Relaxed structures: P63/mmc V2GaC(0001) on F-43m ZnS(110)

11 cells of V2GaC(0001) on 4 of ZnS(110), with [5-4-10] along [1-10]; the film is strained by +3.8% and −2.7% in the plane and −0.4% along its normal. The learned potential PET-MAD placed the film on the substrate, for up to three pairs of terminations. DFT then relaxed up to 6 Å on each side of the interface, with the rest of the substrate held and the rest of the film rigid, and the same atoms of each slab alone.

The interface (22 C, 22 Ga, 40 S, 44 V and 40 Zn atoms), relaxed in r2SCAN+rVV10:
168
Lattice="7.595 0 0 0 10.7409 0 0 0 43.2" pbc="T T F"
S 3.796 4.121 6.627
S 7.593 4.121 6.627
S 3.796 9.491 6.627
S 7.593 9.491 6.627
Zn 1.896 3.067 7.192
Zn 5.693 3.067 7.192
Zn 1.896 8.438 7.192
Zn 5.693 8.438 7.192
Zn 0.002 5.366 8.567
Zn 3.799 5.366 8.567
Zn 0.002 10.737 8.567
Zn 3.799 10.737 8.567
S 1.9 1.343 8.669
S 5.697 1.343 8.669
S 1.9 6.714 8.669
S 5.697 6.714 8.669
S 0.001 4.047 10.526
S 3.799 4.047 10.526
S 0.001 9.418 10.526
S 3.799 9.418 10.526
Zn 1.9 2.696 10.575
Zn 5.697 2.696 10.575
Zn 1.9 8.066 10.575
Zn 5.697 8.066 10.575
Zn 0 0 12.446
Zn 3.798 0 12.446
S 1.899 1.343 12.446
S 5.696 1.343 12.446
Zn 0 5.37 12.446
Zn 3.798 5.37 12.446
S 1.899 6.713 12.446
S 5.696 6.713 12.446
Zn 1.899 2.685 14.345
Zn 5.696 2.685 14.345
S 0 4.028 14.345
S 3.798 4.028 14.345
Zn 1.899 8.056 14.345
Zn 5.696 8.056 14.345
S 0 9.398 14.345
S 3.798 9.398 14.345
Zn 0 0 16.243
Zn 3.798 0 16.243
S 1.899 1.343 16.243
S 5.696 1.343 16.243
Zn 0 5.37 16.243
Zn 3.798 5.37 16.243
S 1.899 6.713 16.243
S 5.696 6.713 16.243
Zn 1.899 2.685 18.142
Zn 5.696 2.685 18.142
S 0 4.028 18.142
S 3.798 4.028 18.142
Zn 1.899 8.056 18.142
Zn 5.696 8.056 18.142
S 0 9.398 18.142
S 3.798 9.398 18.142
Zn 3.779 0 20.01
Zn 0.065 0.081 19.966
S 5.695 1.3 20.025
Zn 0.016 5.364 20.032
S 1.916 6.661 20.042
S 1.962 1.388 20.061
Zn 3.856 5.367 20.055
S 5.739 6.735 20.104
S 0.139 3.861 21.788
S 3.646 9.284 21.792
S 0.021 9.496 21.827
Zn 5.778 2.58 21.938
Zn 5.69 8.219 21.917
Zn 2.123 2.658 22.034
S 3.975 4.07 21.973
Zn 1.725 7.911 21.978
Zn 0.022 4.389 23.972
Zn 4.826 4.92 23.986
Zn 3.353 9.839 23.959
Zn 0.354 10.221 23.972
S 2.303 1.606 24.155
S 5.825 1.835 24.177
S 1.252 7.012 24.183
S 5.723 8.032 24.267
V 4.083 1.613 25.858
V 6.15 3.514 25.937
V 7.499 8.393 25.86
V 2.005 10.545 25.935
V 6.787 0.728 26.019
V 1.321 2.666 25.994
V 0.67 5.545 26.035
V 5.405 6.496 25.991
V 2.658 7.484 25.98
V 4.808 9.356 25.993
V 3.364 4.591 26.085
C 3.645 0.006 27.014
C 2.937 2.925 27.05
C 7.073 6.818 27.038
C 1.554 8.825 26.973
C 6.399 9.773 27.023
C 0.841 1.028 27.052
C 5.672 1.963 27.123
C 0.157 3.921 27.09
C 5.001 4.854 27.09
C 2.244 5.894 27.127
C 4.318 7.808 27.085
V 5.23 0.325 28.15
V 2.488 1.307 28.143
V 3.168 9.143 28.126
V 0.426 10.072 28.092
V 7.328 2.289 28.183
V 4.543 3.227 28.158
V 1.78 4.243 28.196
V 6.618 5.205 28.153
V 3.873 6.205 28.185
V 1.094 7.215 28.154
V 5.971 8.132 28.156
Ga 6.898 0.629 30.229
Ga 4.132 1.614 30.247
Ga 1.385 2.589 30.249
Ga 6.197 3.582 30.249
Ga 0.671 5.548 30.243
Ga 5.532 6.516 30.248
Ga 2.746 7.506 30.237
Ga 7.589 8.485 30.241
Ga 4.812 9.433 30.233
Ga 2.054 10.415 30.23
Ga 3.444 4.553 30.251
V 5.247 0.329 32.319
V 2.485 1.305 32.319
V 7.318 2.282 32.319
V 4.556 3.258 32.319
V 1.795 4.235 32.319
V 6.628 5.211 32.319
V 3.866 6.188 32.319
V 1.104 7.164 32.319
V 5.937 8.141 32.319
V 3.176 9.117 32.319
V 0.414 10.094 32.319
C 3.625 0.005 33.415
C 0.863 0.981 33.415
C 5.697 1.958 33.415
C 2.935 2.934 33.415
C 0.173 3.91 33.415
C 5.006 4.887 33.415
C 2.244 5.863 33.415
C 7.077 6.84 33.415
C 4.316 7.816 33.415
C 1.554 8.793 33.415
C 6.387 9.769 33.415
V 6.837 0.656 34.507
V 4.076 1.633 34.507
V 1.314 2.609 34.507
V 6.147 3.585 34.507
V 3.385 4.562 34.507
V 0.623 5.538 34.507
V 5.456 6.515 34.507
V 2.695 7.491 34.507
V 7.528 8.468 34.507
V 4.766 9.444 34.507
V 2.004 10.421 34.507
Ga 5.229 0.338 36.584
Ga 2.467 1.315 36.584
Ga 7.3 2.291 36.584
Ga 4.539 3.268 36.584
Ga 1.777 4.244 36.584
Ga 6.61 5.221 36.584
Ga 3.848 6.197 36.584
Ga 1.086 7.173 36.584
Ga 5.919 8.15 36.584
Ga 3.158 9.126 36.584
Ga 0.396 10.103 36.584

The strained slab of P63/mmc V2GaC(0001) alone (22 C, 22 Ga and 44 V atoms), relaxed in r2SCAN+rVV10:
88
Lattice="7.595 0 0 0 10.7409 0 0 0 24" pbc="T T F"
V 6.897 0.612 6.713
V 4.136 1.589 6.713
V 1.374 2.565 6.713
V 6.207 3.541 6.713
V 3.445 4.518 6.713
V 0.683 5.494 6.713
V 5.516 6.471 6.713
V 2.755 7.447 6.713
V 7.588 8.424 6.713
V 4.826 9.4 6.713
V 2.064 10.376 6.713
C 0.934 0.934 7.735
C 5.767 1.911 7.735
C 3.005 2.887 7.735
C 0.243 3.864 7.735
C 5.076 4.84 7.735
C 2.315 5.816 7.735
C 7.148 6.793 7.735
C 4.386 7.769 7.735
C 1.624 8.746 7.735
C 6.457 9.722 7.735
C 3.696 10.699 7.735
V 5.319 0.281 8.864
V 2.557 1.257 8.864
V 7.391 2.233 8.864
V 4.629 3.21 8.864
V 1.867 4.186 8.864
V 6.7 5.163 8.864
V 3.938 6.139 8.864
V 1.177 7.116 8.864
V 6.01 8.092 8.864
V 3.248 9.069 8.864
V 0.486 10.045 8.864
Ga 6.962 0.607 10.952
Ga 4.201 1.583 10.952
Ga 1.439 2.56 10.952
Ga 6.272 3.536 10.952
Ga 3.51 4.513 10.952
Ga 0.748 5.489 10.952
Ga 5.582 6.465 10.952
Ga 2.82 7.442 10.952
Ga 0.058 8.418 10.952
Ga 4.891 9.395 10.952
Ga 2.129 10.371 10.952
V 5.315 0.284 13.023
V 2.553 1.26 13.023
V 7.387 2.237 13.023
V 4.625 3.213 13.023
V 1.863 4.189 13.023
V 6.696 5.166 13.023
V 3.934 6.142 13.023
V 1.173 7.119 13.023
V 6.006 8.095 13.023
V 3.244 9.072 13.023
V 0.482 10.048 13.023
C 0.932 0.936 14.119
C 5.765 1.912 14.119
C 3.003 2.889 14.119
C 0.241 3.865 14.119
C 5.074 4.842 14.119
C 2.312 5.818 14.119
C 7.146 6.795 14.119
C 4.384 7.771 14.119
C 1.622 8.747 14.119
C 6.455 9.724 14.119
C 3.693 10.7 14.119
V 6.906 0.611 15.211
V 4.144 1.587 15.211
V 1.382 2.564 15.211
V 6.215 3.54 15.211
V 3.453 4.517 15.211
V 0.692 5.493 15.211
V 5.525 6.47 15.211
V 2.763 7.446 15.211
V 0.001 8.422 15.211
V 4.834 9.399 15.211
V 2.072 10.375 15.211
Ga 5.297 0.293 17.288
Ga 2.535 1.27 17.288
Ga 7.369 2.246 17.288
Ga 4.607 3.222 17.288
Ga 1.845 4.199 17.288
Ga 6.678 5.175 17.288
Ga 3.916 6.152 17.288
Ga 1.155 7.128 17.288
Ga 5.988 8.105 17.288
Ga 3.226 9.081 17.288
Ga 0.464 10.057 17.288
